Relaxed structures: Si0.625Ge0.375/Ge0.96875Sn0.03125 on Si0.625Ge0.375(001)

Each layer is strained to the substrate's lattice, and an alloy is one quasirandom cell.

Bulk Ge0.96875Sn0.03125, strained in its (001) plane (Ge0.96875Sn0.03125), relaxed in r2SCAN+rVV10:
{"group": "Pmm2", "cell": {"a": 7.798, "b": 7.798, "c": 11.606}, "sites": [["Ge", "1a", 0, 0, 0.1877], ["Ge", "1a", 0, 0, 0.6864], ["Ge", "1b", 0, 0.5, 0.1875], ["Ge", "1b", 0, 0.5, 0.6875], ["Ge", "1c", 0.5, 0, 0.1875], ["Ge", "1d", 0.5, 0.5, 0.1873], ["Ge", "1d", 0.5, 0.5, 0.6887], ["Ge", "2e", 0.2394, 0, 0.5553], ["Ge", "2e", 0.2498, 0, 0.0627], ["Ge", "2f", 0.2478, 0.5, 0.0644], ["Ge", "2f", 0.2502, 0.5, 0.563], ["Ge", "2g", 0, 0.2498, 0.812], ["Ge", "2g", 0, 0.2522, 0.3106], ["Ge", "2h", 0.5, 0.2502, 0.3123], ["Ge", "2h", 0.5, 0.2606, 0.8197], ["Ge", "4i", 0.2475, 0.2519, 0.9396], ["Ge", "4i", 0.2481, 0.2525, 0.4355], ["Sn", "1c", 0.5, 0, 0.6875]]}

A superlattice of the two layers (63 Ge, 32 Si and 1 Sn atoms), relaxed in r2SCAN:
96
Lattice="7.798 0 0 0 7.798 0 0 0 33.911" pbc="T T T"
Si 0.001 0.006 0.7
Ge 3.899 0.006 0.714
Si 0.027 3.894 0.687
Ge 3.871 3.894 0.7
Si 1.916 0.004 2.074
Si 5.882 0.024 2.068
Si 1.916 3.895 2.088
Ge 5.883 3.873 2.072
Si 1.93 1.941 3.434
Si 1.931 5.856 3.42
Si 5.867 1.923 3.456
Ge 5.865 5.875 3.463
Si 0.003 1.94 4.821
Si 3.896 1.938 4.754
Si 0.04 5.856 4.83
Si 3.86 5.857 4.773
Ge 3.867 3.894 6.138
Ge 3.89 0.002 6.17
Si 0.028 3.901 6.153
Si 0.007 7.794 6.181
Si 1.923 0.023 7.543
Si 1.923 3.875 7.542
Ge 5.873 3.932 7.538
Si 5.873 7.768 7.54
Si 1.931 1.945 8.889
Ge 5.865 1.923 8.918
Ge 1.959 5.853 8.912
Si 5.839 5.875 8.942
Ge 3.859 1.941 10.285
Si 3.914 5.86 10.293
Ge 0.041 1.942 10.35
Ge 7.781 5.858 10.356
Si 0.03 3.898 11.725
Ge 3.868 3.925 11.689
Ge 3.889 7.776 11.725
Si 0.011 0.004 11.759
Si 5.868 0.026 13.09
Si 1.931 3.91 13.108
Ge 5.869 3.871 13.081
Si 1.931 7.789 13.123
Si 5.849 1.928 14.473
Si 1.948 1.953 14.452
Si 1.942 5.846 14.473
Ge 5.856 5.871 14.476
Si 0.002 1.95 15.805
Si 3.896 1.95 15.801
Si 0.024 5.847 15.841
Si 3.876 5.847 15.826
Ge 0 0.007 17.203
Ge 3.899 0.005 17.196
Ge 0.003 3.891 17.215
Ge 3.896 3.893 17.207
Ge 1.951 0.007 18.63
Ge 5.847 0.002 18.655
Ge 1.951 3.891 18.669
Ge 5.847 3.897 18.663
Ge 1.951 1.924 20.091
Ge 5.847 1.947 20.112
Ge 1.95 5.873 20.077
Ge 5.848 5.851 20.108
Ge 0.015 1.927 21.543
Ge 3.885 1.927 21.546
Ge 0.017 5.871 21.538
Ge 3.882 5.871 21.539
Ge 0.083 3.9 22.936
Ge 3.817 3.9 22.936
Ge 3.901 7.797 23.03
Ge 7.796 7.797 23.03
Ge 1.951 0 24.478
Ge 5.848 -0.001 24.495
Ge 1.951 3.899 24.463
Sn 5.848 3.9 24.48
Ge 1.951 1.951 25.927
Ge 1.951 5.847 25.927
Ge 5.847 1.866 26.022
Ge 5.847 5.932 26.022
Ge 0.022 1.932 27.413
Ge 3.877 1.932 27.421
Ge 0.022 5.865 27.412
Ge 3.878 5.866 27.419
Ge 0.002 3.9 28.839
Ge 3.898 3.9 28.85
Ge 0.025 7.797 28.871
Ge 3.875 7.797 28.884
Ge 5.855 0 30.298
Ge 1.944 3.902 30.297
Ge 5.855 3.9 30.294
Ge 1.944 7.795 30.331
Ge 1.94 1.954 31.744
Ge 5.858 1.952 31.745
Ge 5.859 5.847 31.747
Ge 1.94 5.844 31.757
Ge 3.894 1.949 33.168
Ge 0.006 1.95 33.21
Ge 0.001 5.849 33.221
Ge 3.9 5.85 33.179
